Relaxed structures from a DFT study of N on C's site next to interstitial F in SiC (P63mc)

They can include metastable forms and reference structures, such as a clean host or a free molecule. Learned potentials proposed many of the starting structures, and made any amorphous part.

A periodic cell (C79FNSi80, charge +2), relaxed in HSE06:
161
Lattice="-6.1457 10.6446 0 7.6821 -2.6612 -10.0564 -12.2914 -5.3223 0" pbc="T T T"
Si -1.538 -2.662 -10.051
Si -6.146 0 -10.054
Si 0.003 -0.001 -10.052
Si 3.077 -0.003 -10.054
Si -4.612 2.659 -10.052
Si -1.537 2.663 -10.052
Si 1.538 2.664 -10.051
Si 0.004 -5.322 -10.048
Si -3.072 -0.001 -10.049
F -10.385 2.866 -9.14
C -3.092 -5.365 -8.185
C -6.136 -5.34 -8.167
C -7.686 -2.663 -8.174
C -4.615 -2.67 -8.176
C -1.539 -2.669 -8.17
C 1.537 -2.662 -8.172
C 4.618 -2.66 -8.185
C -9.23 0.017 -8.166
C -6.157 0.002 -8.173
C -3.076 -0.003 -8.167
C 0 -0.002 -8.168
C 3.076 -0.004 -8.168
C -7.727 2.666 -8.182
C -4.619 2.665 -8.173
C -1.538 2.662 -8.169
C 1.534 2.665 -8.166
C -6.152 5.317 -8.169
C -3.074 5.324 -8.178
C 0.005 5.332 -8.183
C -10.755 2.661 -7.716
Si -3.077 -3.553 -7.554
Si -1.541 4.434 -7.552
Si -3.076 7.095 -7.553
Si 0 -3.552 -7.545
Si -6.154 -3.548 -7.541
Si -7.686 -0.893 -7.54
Si -4.616 -0.89 -7.548
Si -1.537 -0.887 -7.543
Si 1.534 -0.887 -7.545
Si 4.609 -0.89 -7.539
Si -6.149 1.776 -7.547
Si -3.08 1.774 -7.547
Si -0.003 1.771 -7.545
Si 3.071 1.773 -7.547
Si -7.684 4.434 -7.527
Si -4.61 4.437 -7.541
Si 1.533 4.437 -7.537
Si -0.069 7.057 -7.477
Si -4.624 -6.131 -7.387
Si -9.158 1.722 -7.384
C -6.151 -3.551 -5.65
C -3.078 -3.557 -5.665
C -9.218 -3.547 -5.657
C -4.619 -0.892 -5.663
C -6.149 1.779 -5.654
C -3.077 1.777 -5.66
C -4.608 4.438 -5.652
C -1.531 4.446 -5.664
C -6.144 7.093 -5.658
C -3.061 7.097 -5.664
C -7.67 -6.213 -5.649
C -10.753 -0.874 -5.649
C -7.687 -0.888 -5.649
C -1.535 -0.886 -5.644
C 1.536 -0.886 -5.646
C -12.291 1.775 -5.606
C 0 1.774 -5.646
C -7.687 4.433 -5.638
C -9.189 1.76 -5.544
C -10.754 4.468 -5.546
Si -1.542 -2.671 -5.056
Si -3.088 -0.001 -5.056
Si 3.086 -0.001 -5.058
Si -1.543 2.674 -5.058
Si 1.541 2.674 -5.058
Si -4.6 7.973 -5.057
Si -6.157 -5.306 -4.988
Si -7.682 -2.66 -5.032
Si -4.613 -2.663 -5.036
Si -12.291 -0.005 -5.013
Si -9.21 -0.017 -4.987
Si -6.148 0.001 -5.032
Si 0.002 0.002 -5.041
Si -13.831 2.665 -5.013
Si -10.747 2.666 -4.97
Si -7.66 2.667 -4.983
Si -4.608 2.665 -5.033
Si -9.203 5.337 -4.987
Si -6.142 5.322 -5.026
Si -3.07 5.325 -5.036
C -9.195 -5.328 -3.169
C -10.747 -2.638 -3.17
C -3.095 -0.007 -3.178
C -1.542 2.685 -3.179
C -7.698 7.967 -3.177
C -4.59 7.966 -3.178
C -7.681 -2.661 -3.143
C -4.611 -2.664 -3.149
C -12.29 -0.002 -3.133
C -9.217 -0.006 -3.114
C -6.15 0 -3.146
C 0.009 0.005 -3.069
C -13.827 2.663 -3.133
C -10.755 2.66 -3.105
C -7.672 2.667 -3.112
C -4.609 2.663 -3.144
C -12.295 5.326 -3.116
C -9.211 5.324 -3.115
C -6.142 5.322 -3.139
C -3.069 5.324 -3.147
Si -10.679 -4.391 -2.647
Si -1.613 0.931 -2.599
Si -6.144 8.781 -2.6
Si -7.671 -4.427 -2.513
Si -12.296 -1.772 -2.532
Si -9.205 -1.77 -2.512
Si -6.143 -1.772 -2.517
Si -3.077 -1.778 -2.533
Si -13.828 0.886 -2.511
Si -10.754 0.883 -2.495
Si -7.677 0.888 -2.501
Si -4.62 0.889 -2.521
Si -15.363 3.542 -2.531
Si -12.292 3.549 -2.495
Si -9.212 3.549 -2.491
Si -6.138 3.551 -2.499
Si -3.078 3.556 -2.519
Si -10.751 6.212 -2.503
Si -7.677 6.202 -2.506
Si -4.603 6.2 -2.517
N -10.693 -4.4 -0.821
Si -0.002 -0.002 -0.714
C -1.565 0.913 -0.721
C -6.137 8.831 -0.722
C -12.286 -1.797 -0.638
C -9.226 -1.796 -0.619
C -6.149 -1.776 -0.624
C -13.829 0.886 -0.622
C -10.755 0.881 -0.611
C -7.681 0.881 -0.614
C -4.602 0.885 -0.627
C -12.296 3.549 -0.611
C -9.216 3.549 -0.608
C -3.064 3.546 -0.622
C -15.381 3.564 -0.637
C -6.139 3.55 -0.611
C -13.85 6.212 -0.62
C -10.761 6.21 -0.617
C -7.678 6.218 -0.616
C -4.606 6.216 -0.62
C -9.217 8.87 -0.639
Si -13.823 -2.662 -0.004
Si -10.759 -2.643 -0.015
Si -12.291 0 0
Si -6.143 -0.002 0
Si -3.072 -0.011 -0.018
Si -16.899 2.664 -0.003
Si -15.349 5.309 -0.013
Si -3.072 5.322 0
Si -10.759 7.983 -0.004
Si -7.69 7.991 -0.015

A periodic cell (C79FNSi80), relaxed in HSE06:
161
Lattice="-6.1457 10.6446 0 7.6821 -2.6612 -10.0564 -12.2914 -5.3223 0" pbc="T T T"
Si -3.074 -5.321 -10.055
Si -4.604 -2.661 -10.055
Si -1.533 2.653 -10.054
Si -3.077 5.329 -10.053
Si 4.61 -2.622 -10.027
Si 1.571 2.642 -10.026
Si -4.624 2.652 -10.043
Si 0.003 5.323 -10.038
C -6.147 -5.32 -8.175
C -3.073 -5.32 -8.168
C -7.681 -2.661 -8.171
C -4.605 -2.66 -8.167
C -1.534 -2.66 -8.17
C 1.539 -2.66 -8.171
C -9.222 0.001 -8.176
C -6.149 0.001 -8.174
C -3.071 0.003 -8.175
C 0.002 0.002 -8.171
C 3.075 0.002 -8.168
C -10.757 2.657 -8.179
C -7.685 2.659 -8.175
C -4.617 2.658 -8.16
C -1.534 2.66 -8.167
C -6.144 5.323 -8.175
C -3.073 5.326 -8.167
C 0.004 5.325 -8.16
C 4.611 -2.645 -8.149
C 1.551 2.655 -8.148
Si -4.614 -6.211 -7.55
Si -6.146 -3.548 -7.545
Si -3.069 -3.546 -7.535
Si 0.003 -3.549 -7.549
Si -7.683 -0.887 -7.544
Si -4.61 -0.881 -7.549
Si -1.536 -0.883 -7.549
Si 1.538 -0.885 -7.543
Si 4.61 -0.879 -7.53
Si -9.221 1.774 -7.544
Si -6.15 1.773 -7.539
Si -3.075 1.775 -7.542
Si 0.003 1.775 -7.539
Si 3.08 1.772 -7.529
Si -7.679 4.432 -7.549
Si -4.61 4.435 -7.541
Si -1.537 4.435 -7.541
Si 1.539 4.434 -7.535
Si -3.071 7.1 -7.539
Si -0.001 7.101 -7.536
C -6.152 -3.551 -5.662
C -7.685 -0.887 -5.651
C -4.612 -0.877 -5.665
C -1.535 -0.882 -5.652
C 1.536 -0.886 -5.65
C -9.221 1.775 -5.652
C -6.149 1.774 -5.65
C -3.074 1.775 -5.65
C -10.764 4.431 -5.665
C -7.676 4.43 -5.665
C -6.141 7.097 -5.652
C -7.685 -6.206 -5.644
C -9.218 -3.55 -5.643
C -3.064 -3.542 -5.627
C -10.755 -0.886 -5.646
C -12.294 1.773 -5.648
C -0.001 1.777 -5.649
C -4.61 4.436 -5.65
C -1.538 4.435 -5.65
C -3.072 7.096 -5.649
Si -1.514 -2.647 -5.061
Si -9.218 -5.321 -5.023
Si -6.147 -5.322 -5.028
Si -10.755 -2.66 -5.026
Si -7.683 -2.662 -5.027
Si -4.629 -2.647 -5.046
Si -9.219 0.001 -5.026
Si -6.148 0.003 -5.03
Si -3.078 0.002 -5.032
Si 0.004 0.007 -5.034
Si -13.828 2.663 -5.027
Si -10.758 2.66 -5.029
Si -7.682 2.66 -5.03
Si -4.611 2.661 -5.029
Si -1.538 2.662 -5.028
Si -9.218 5.299 -5.047
Si -6.148 5.319 -5.032
Si -3.073 5.322 -5.028
Si -0.001 5.322 -5.027
Si -4.602 7.984 -5.035
C -4.677 -2.624 -3.198
C -9.221 5.244 -3.2
N -7.574 8.046 -3.237
C -9.224 -5.325 -3.139
C -10.763 -2.663 -3.141
C -7.699 -2.663 -3.143
C -12.296 -0.006 -3.142
C -9.221 -0.002 -3.141
C -6.152 0.009 -3.144
C -3.063 -0.016 -3.148
C -0.004 0 -3.147
C -10.766 2.646 -3.144
C -13.832 2.657 -3.141
C -7.678 2.651 -3.144
C -4.61 2.661 -3.143
C -1.54 2.659 -3.142
C -12.301 5.316 -3.147
C -6.154 5.339 -3.148
C -3.075 5.321 -3.142
C -4.611 7.979 -3.148
Si -10.754 -4.434 -2.511
Si -7.683 -4.438 -2.513
Si -12.296 -1.776 -2.512
Si -9.226 -1.776 -2.513
Si -6.17 -1.763 -2.527
Si -3.104 -1.789 -2.493
Si -13.829 0.884 -2.512
Si -10.76 0.88 -2.513
Si -7.682 0.886 -2.513
Si -4.608 0.881 -2.511
Si -1.542 0.887 -2.511
Si -15.362 3.547 -2.513
Si -12.295 3.548 -2.513
Si -9.221 3.52 -2.528
Si -3.074 3.547 -2.513
Si -6.15 3.551 -2.511
Si -10.755 6.209 -2.526
Si -7.71 6.188 -2.493
Si -4.61 6.204 -2.51
Si -6.118 8.886 -2.536
F -9.116 7.154 -1.941
C -10.759 -4.435 -0.622
C -12.289 -1.771 -0.621
C -9.221 -1.775 -0.621
C -6.15 -1.77 -0.63
C -13.822 0.884 -0.62
C -10.753 0.886 -0.622
C -7.681 0.887 -0.621
C -4.61 0.895 -0.619
C -1.534 0.9 -0.621
C -15.367 3.546 -0.624
C -12.296 3.543 -0.621
C -9.217 3.542 -0.63
C -6.138 3.543 -0.619
C -3.071 3.549 -0.623
C -13.835 6.207 -0.621
C -10.79 6.188 -0.603
C -7.611 6.175 -0.58
C -4.595 6.205 -0.62
C -9.212 8.948 -0.58
C -6.153 8.865 -0.65
Si -13.825 -2.654 -0.001
Si -7.682 -2.662 -0.005
Si -15.355 -0.001 0.001
Si -9.218 0 -0.002
Si -6.145 0 -0.003
Si -0.006 0.001 -0.008
Si -13.829 2.658 -0.002
Si -10.754 2.662 -0.006
Si -7.681 2.661 -0.003
Si -4.607 2.662 0.001
Si -15.368 5.321 -0.002
Si -4.61 7.978 -0.007

A periodic cell (C79FNSi80, charge +2), relaxed in DD-r2SCAN (15.1% exact exchange):
161
Lattice="-6.1389 10.6329 0 7.6736 -2.6582 -10.0476 -12.2778 -5.3164 0" pbc="T T T"
Si 0.003 -5.316 -10.04
Si -1.536 -2.658 -10.043
Si -6.138 0.001 -10.046
Si -3.069 0 -10.041
Si 0.003 -0.001 -10.044
Si -4.606 2.657 -10.044
Si -1.535 2.66 -10.045
Si 1.536 2.661 -10.043
F -10.374 2.864 -9.139
C -3.088 -5.359 -8.179
C -6.129 -5.334 -8.161
C -7.677 -2.659 -8.168
C -4.61 -2.667 -8.17
C -1.537 -2.666 -8.164
C 1.535 -2.659 -8.166
C 4.613 -2.657 -8.179
C -9.22 0.018 -8.16
C -6.15 0.002 -8.167
C -3.073 -0.003 -8.161
C 0 -0.002 -8.162
C 3.073 -0.004 -8.162
C -7.719 2.663 -8.177
C -4.614 2.662 -8.167
C -1.537 2.659 -8.164
C 1.533 2.663 -8.16
C -6.146 5.312 -8.163
C -3.071 5.318 -8.172
C 0.005 5.326 -8.176
C -10.745 2.657 -7.703
Si -6.147 -3.544 -7.536
Si -3.074 -3.548 -7.547
Si 0 -3.548 -7.539
Si -7.677 -0.891 -7.535
Si -4.61 -0.889 -7.542
Si -1.535 -0.886 -7.538
Si 1.532 -0.886 -7.54
Si 4.604 -0.889 -7.533
Si -6.142 1.774 -7.541
Si -3.076 1.773 -7.541
Si -0.003 1.77 -7.54
Si 3.068 1.771 -7.541
Si -7.676 4.43 -7.522
Si -4.605 4.432 -7.535
Si -1.54 4.429 -7.546
Si 1.532 4.433 -7.532
Si -0.071 7.049 -7.472
Si -3.073 7.087 -7.547
Si -4.619 -6.124 -7.383
Si -9.148 1.721 -7.381
C -3.074 -3.552 -5.66
C -9.207 -3.542 -5.654
C -4.613 -0.89 -5.659
C -6.142 1.777 -5.65
C -3.073 1.775 -5.656
C -1.53 4.441 -5.659
C -6.138 7.086 -5.654
C -3.058 7.09 -5.659
C -7.662 -6.205 -5.645
C -6.144 -3.546 -5.646
C -10.741 -0.873 -5.645
C -7.678 -0.887 -5.645
C -1.533 -0.884 -5.64
C 1.535 -0.885 -5.643
C -12.278 1.773 -5.603
C 0 1.773 -5.643
C -7.679 4.428 -5.634
C -4.603 4.434 -5.648
C -9.179 1.758 -5.542
C -10.742 4.463 -5.544
Si -1.54 -2.667 -5.051
Si -3.084 -0.001 -5.051
Si 3.082 -0.001 -5.054
Si -1.541 2.671 -5.053
Si 1.539 2.671 -5.055
Si -4.595 7.965 -5.052
Si -6.15 -5.3 -4.985
Si -7.673 -2.657 -5.029
Si -4.608 -2.66 -5.032
Si -12.277 -0.005 -5.01
Si -9.2 -0.017 -4.984
Si -6.141 0.001 -5.029
Si 0.002 0.002 -5.039
Si -13.816 2.662 -5.01
Si -10.735 2.663 -4.966
Si -7.652 2.664 -4.98
Si -4.603 2.662 -5.029
Si -9.194 5.331 -4.984
Si -6.135 5.317 -5.023
Si -3.067 5.319 -5.032
C -9.185 -5.321 -3.168
C -10.735 -2.636 -3.169
C -3.09 -0.006 -3.176
C -1.54 2.681 -3.176
C -7.689 7.959 -3.175
C -4.586 7.959 -3.176
C -7.672 -2.658 -3.142
C -4.605 -2.661 -3.147
C -12.276 -0.001 -3.131
C -9.207 -0.006 -3.114
C -6.143 0 -3.144
C 0.01 0.006 -3.069
C -13.812 2.66 -3.132
C -10.743 2.658 -3.104
C -7.663 2.664 -3.112
C -4.604 2.66 -3.143
C -12.282 5.321 -3.115
C -9.201 5.319 -3.115
C -6.135 5.317 -3.138
C -3.066 5.318 -3.145
Si -10.667 -4.386 -2.645
Si -1.609 0.93 -2.596
Si -6.137 8.774 -2.596
Si -7.662 -4.422 -2.512
Si -12.282 -1.77 -2.531
Si -9.195 -1.767 -2.511
Si -6.136 -1.77 -2.515
Si -3.074 -1.775 -2.532
Si -13.813 0.885 -2.51
Si -10.742 0.882 -2.494
Si -7.669 0.887 -2.5
Si -4.614 0.888 -2.52
Si -15.346 3.539 -2.53
Si -12.279 3.546 -2.494
Si -9.201 3.546 -2.49
Si -6.131 3.548 -2.498
Si -3.074 3.552 -2.518
Si -10.74 6.205 -2.502
Si -7.669 6.195 -2.505
Si -4.598 6.194 -2.516
N -10.681 -4.394 -0.823
Si -0.002 -0.002 -0.71
C -1.562 0.912 -0.72
C -6.131 8.823 -0.721
C -12.272 -1.795 -0.638
C -9.216 -1.793 -0.62
C -6.142 -1.774 -0.625
C -13.813 0.886 -0.623
C -10.743 0.881 -0.612
C -7.672 0.88 -0.615
C -4.597 0.884 -0.627
C -12.282 3.545 -0.612
C -9.206 3.545 -0.609
C -6.132 3.547 -0.612
C -3.06 3.542 -0.622
C -15.364 3.56 -0.637
C -13.834 6.205 -0.621
C -10.748 6.204 -0.618
C -7.669 6.211 -0.617
C -4.601 6.21 -0.62
C -9.207 8.861 -0.639
Si -13.807 -2.659 -0.005
Si -10.747 -2.638 -0.016
Si -12.277 0 0
Si -6.137 -0.002 -0.001
Si -3.068 -0.011 -0.019
Si -16.88 2.662 -0.004
Si -4.6 2.656 0.001
Si -15.331 5.303 -0.014
Si -3.069 5.316 -0.001
Si -10.747 7.974 -0.005
Si -7.681 7.982 -0.016

A periodic cell (C79FNSi80), relaxed in DD-r2SCAN (15.1% exact exchange):
161
Lattice="-6.1389 10.6329 0 7.6736 -2.6582 -10.0476 -12.2778 -5.3164 0" pbc="T T T"
Si -3.071 -5.314 -10.046
Si -4.599 -2.657 -10.046
Si 4.605 -2.62 -10.019
Si 1.568 2.64 -10.018
Si -4.617 2.65 -10.035
Si -1.531 2.65 -10.044
Si -3.074 5.323 -10.044
Si 0.004 5.318 -10.029
C -6.14 -5.314 -8.168
C -3.069 -5.314 -8.161
C -7.672 -2.658 -8.164
C -4.6 -2.657 -8.16
C -1.532 -2.656 -8.163
C 1.537 -2.656 -8.164
C -9.212 0.001 -8.169
C -6.142 0.001 -8.168
C -3.068 0.003 -8.168
C 0.002 0.002 -8.164
C 3.072 0.002 -8.161
C -10.745 2.655 -8.172
C -7.676 2.656 -8.168
C -4.611 2.655 -8.154
C -1.532 2.657 -8.16
C -6.137 5.317 -8.168
C -3.07 5.32 -8.16
C 0.004 5.319 -8.153
C 4.605 -2.642 -8.143
C 1.549 2.653 -8.142
Si -4.609 -6.204 -7.543
Si -6.139 -3.544 -7.539
Si -3.065 -3.541 -7.529
Si 0.003 -3.545 -7.543
Si -7.675 -0.886 -7.537
Si -4.605 -0.88 -7.542
Si -1.534 -0.882 -7.543
Si 1.537 -0.884 -7.537
Si 4.604 -0.878 -7.524
Si -9.211 1.773 -7.538
Si -6.143 1.771 -7.533
Si -3.071 1.773 -7.535
Si 0.003 1.774 -7.533
Si 3.076 1.77 -7.523
Si -7.671 4.428 -7.543
Si -4.605 4.43 -7.535
Si -1.536 4.431 -7.535
Si 1.538 4.429 -7.529
Si -3.067 7.092 -7.533
Si -0.001 7.093 -7.53
C -6.145 -3.547 -5.657
C -4.606 -0.876 -5.66
C -10.752 4.426 -5.66
C -7.667 4.425 -5.661
C -7.677 -6.199 -5.64
C -9.208 -3.546 -5.638
C -3.06 -3.538 -5.622
C -10.743 -0.885 -5.641
C -7.676 -0.885 -5.647
C -1.533 -0.88 -5.648
C 1.535 -0.884 -5.646
C -12.28 1.772 -5.643
C -9.211 1.773 -5.647
C -6.142 1.772 -5.646
C -3.07 1.773 -5.645
C -0.001 1.775 -5.644
C -4.605 4.432 -5.645
C -1.536 4.43 -5.645
C -6.134 7.09 -5.648
C -3.069 7.088 -5.644
Si -1.511 -2.644 -5.057
Si -9.207 -5.315 -5.019
Si -6.141 -5.316 -5.024
Si -10.743 -2.657 -5.022
Si -7.675 -2.659 -5.023
Si -4.624 -2.644 -5.041
Si -9.209 0.001 -5.022
Si -6.141 0.003 -5.026
Si -3.074 0.001 -5.027
Si 0.004 0.008 -5.03
Si -13.812 2.66 -5.022
Si -10.747 2.657 -5.025
Si -7.673 2.657 -5.026
Si -4.606 2.658 -5.025
Si -1.537 2.659 -5.023
Si -9.208 5.293 -5.042
Si -6.141 5.313 -5.027
Si -3.07 5.316 -5.023
Si -0.001 5.316 -5.022
Si -4.596 7.976 -5.03
C -4.673 -2.62 -3.196
C -9.211 5.237 -3.198
N -7.561 8.04 -3.238
C -9.214 -5.318 -3.137
C -10.751 -2.66 -3.139
C -7.691 -2.66 -3.141
C -12.283 -0.006 -3.14
C -9.211 -0.002 -3.139
C -6.145 0.009 -3.142
C -3.06 -0.016 -3.145
C -0.004 0.001 -3.145
C -10.754 2.643 -3.142
C -7.669 2.648 -3.142
C -13.817 2.654 -3.139
C -4.605 2.658 -3.141
C -1.538 2.656 -3.14
C -12.287 5.311 -3.145
C -6.148 5.333 -3.145
C -3.072 5.315 -3.14
C -4.605 7.971 -3.146
Si -10.742 -4.428 -2.509
Si -7.674 -4.433 -2.511
Si -12.283 -1.774 -2.51
Si -9.216 -1.774 -2.511
Si -6.164 -1.761 -2.526
Si -3.102 -1.789 -2.49
Si -13.813 0.883 -2.51
Si -10.749 0.879 -2.511
Si -7.673 0.886 -2.511
Si -4.603 0.88 -2.509
Si -1.54 0.886 -2.509
Si -15.344 3.544 -2.511
Si -12.281 3.544 -2.512
Si -9.211 3.516 -2.527
Si -6.143 3.547 -2.509
Si -3.071 3.543 -2.511
Si -10.743 6.202 -2.524
Si -7.704 6.181 -2.49
Si -4.606 6.197 -2.508
Si -6.11 8.877 -2.535
F -9.102 7.149 -1.951
C -6.146 8.856 -0.65
C -10.747 -4.43 -0.622
C -12.276 -1.769 -0.621
C -9.21 -1.772 -0.621
C -6.144 -1.768 -0.629
C -13.807 0.884 -0.62
C -10.741 0.885 -0.622
C -7.673 0.886 -0.621
C -4.605 0.894 -0.619
C -1.532 0.899 -0.621
C -15.35 3.542 -0.624
C -12.282 3.539 -0.621
C -9.207 3.538 -0.63
C -6.132 3.539 -0.619
C -3.068 3.545 -0.622
C -13.819 6.2 -0.621
C -10.777 6.182 -0.603
C -7.604 6.168 -0.58
C -4.59 6.198 -0.62
C -9.202 8.937 -0.58
Si -13.81 -2.651 -0.001
Si -7.673 -2.659 -0.005
Si -15.339 -0.001 0
Si -9.208 0 -0.002
Si -6.138 0 -0.003
Si -0.006 0.001 -0.008
Si -13.814 2.655 -0.002
Si -10.742 2.659 -0.006
Si -7.673 2.658 -0.003
Si -4.602 2.659 0
Si -15.351 5.315 -0.002
Si -4.605 7.969 -0.007

A periodic cell (C79FNSi80, charge +2), relaxed in r2SCAN:
161
Lattice="-6.1558 10.6621 0 7.6947 -2.6655 -10.0771 -12.3115 -5.3311 0" pbc="T T T"
Si 0.003 -5.33 -10.069
Si -1.54 -2.665 -10.072
Si -6.155 0 -10.075
Si -3.077 0 -10.07
Si 0.003 -0.001 -10.073
Si 3.082 -0.002 -10.076
Si -4.619 2.664 -10.073
Si -1.54 2.668 -10.074
Si 1.54 2.669 -10.073
F -10.392 2.878 -9.168
C -3.097 -5.373 -8.203
C -6.146 -5.349 -8.185
C -7.698 -2.667 -8.192
C -4.623 -2.674 -8.194
C -1.542 -2.673 -8.188
C 1.539 -2.666 -8.19
C 4.625 -2.664 -8.203
C -9.245 0.018 -8.184
C -6.166 0.002 -8.191
C -3.081 -0.002 -8.185
C 0 -0.002 -8.187
C 3.081 -0.004 -8.187
C -7.74 2.67 -8.2
C -4.626 2.669 -8.191
C -1.541 2.666 -8.188
C 1.537 2.67 -8.185
C -6.163 5.326 -8.187
C -3.08 5.332 -8.196
C 0.004 5.34 -8.201
C -10.777 2.663 -7.713
Si -6.164 -3.553 -7.558
Si -3.082 -3.558 -7.569
Si 0 -3.558 -7.561
Si -7.698 -0.894 -7.557
Si -4.623 -0.891 -7.564
Si -1.539 -0.888 -7.561
Si 1.537 -0.889 -7.563
Si 4.616 -0.891 -7.556
Si -6.159 1.779 -7.563
Si -3.084 1.777 -7.563
Si -0.003 1.775 -7.563
Si 3.076 1.776 -7.564
Si -4.618 4.444 -7.557
Si -1.545 4.441 -7.568
Si 1.536 4.445 -7.554
Si -3.082 7.106 -7.569
Si -7.697 4.442 -7.544
Si -0.072 7.068 -7.495
Si -4.632 -6.142 -7.405
Si -9.174 1.725 -7.402
C -7.683 -6.222 -5.662
C -9.233 -3.552 -5.671
C -6.161 -3.556 -5.663
C -3.082 -3.561 -5.677
C -10.77 -0.875 -5.662
C -7.699 -0.889 -5.662
C -4.626 -0.893 -5.675
C -1.537 -0.887 -5.658
C 1.539 -0.887 -5.66
C -6.159 1.782 -5.666
C -3.082 1.78 -5.673
C 0 1.778 -5.66
C -7.7 4.44 -5.651
C -4.615 4.446 -5.665
C -1.534 4.453 -5.676
C -6.155 7.105 -5.671
C -3.067 7.109 -5.676
C -12.312 1.778 -5.619
C -9.203 1.762 -5.558
C -10.772 4.476 -5.56
Si -1.544 -2.675 -5.066
Si -3.092 -0.001 -5.066
Si 0.002 0.002 -5.055
Si 3.09 -0.001 -5.07
Si -1.545 2.678 -5.068
Si 1.543 2.678 -5.07
Si -4.608 7.987 -5.067
Si -6.167 -5.314 -5
Si -7.695 -2.664 -5.043
Si -4.62 -2.667 -5.046
Si -12.311 -0.005 -5.025
Si -9.225 -0.017 -4.999
Si -6.158 0.001 -5.043
Si -13.855 2.67 -5.025
Si -10.764 2.67 -4.98
Si -7.672 2.672 -4.994
Si -4.616 2.67 -5.043
Si -9.219 5.346 -4.999
Si -6.152 5.331 -5.037
Si -3.076 5.333 -5.046
C -9.21 -5.336 -3.178
C -7.694 -2.665 -3.151
C -4.618 -2.668 -3.157
C -10.765 -2.643 -3.179
C -6.16 0 -3.153
C -3.099 -0.006 -3.185
C -4.616 2.667 -3.152
C -1.544 2.688 -3.186
C -3.074 5.333 -3.154
C -7.71 7.981 -3.185
C -4.598 7.98 -3.185
C -12.31 -0.002 -3.141
C -9.232 -0.006 -3.123
C 0.01 0.006 -3.08
C -13.85 2.667 -3.142
C -10.772 2.665 -3.114
C -7.684 2.671 -3.121
C -12.316 5.335 -3.124
C -9.226 5.334 -3.124
C -6.152 5.332 -3.147
Si -10.697 -4.399 -2.655
Si -1.613 0.932 -2.604
Si -6.154 8.798 -2.604
Si -7.684 -4.435 -2.519
Si -12.316 -1.775 -2.539
Si -9.221 -1.772 -2.519
Si -6.153 -1.775 -2.522
Si -3.082 -1.78 -2.539
Si -13.851 0.887 -2.517
Si -10.771 0.885 -2.501
Si -7.69 0.89 -2.507
Si -4.627 0.891 -2.527
Si -15.389 3.549 -2.538
Si -12.313 3.556 -2.501
Si -9.227 3.555 -2.497
Si -6.148 3.557 -2.505
Si -3.083 3.561 -2.525
Si -10.769 6.222 -2.509
Si -7.69 6.213 -2.512
Si -4.61 6.211 -2.523
N -10.709 -4.405 -0.829
Si -0.003 -0.002 -0.711
C -1.567 0.914 -0.722
C -6.148 8.846 -0.724
C -12.305 -1.8 -0.64
C -9.241 -1.798 -0.622
C -6.159 -1.779 -0.627
C -13.851 0.888 -0.625
C -10.773 0.884 -0.614
C -7.693 0.883 -0.617
C -4.61 0.886 -0.629
C -15.406 3.57 -0.639
C -12.316 3.555 -0.614
C -9.231 3.555 -0.611
C -6.148 3.557 -0.614
C -3.069 3.552 -0.624
C -13.872 6.222 -0.623
C -10.778 6.221 -0.62
C -7.69 6.228 -0.619
C -4.613 6.227 -0.622
C -9.233 8.885 -0.641
Si -13.845 -2.666 -0.005
Si -10.776 -2.644 -0.015
Si -12.311 0.001 0
Si -6.154 -0.002 -0.001
Si -3.077 -0.011 -0.018
Si -16.927 2.67 -0.004
Si -15.372 5.317 -0.014
Si -3.077 5.331 0
Si -10.777 7.996 -0.004
Si -7.703 8.004 -0.015
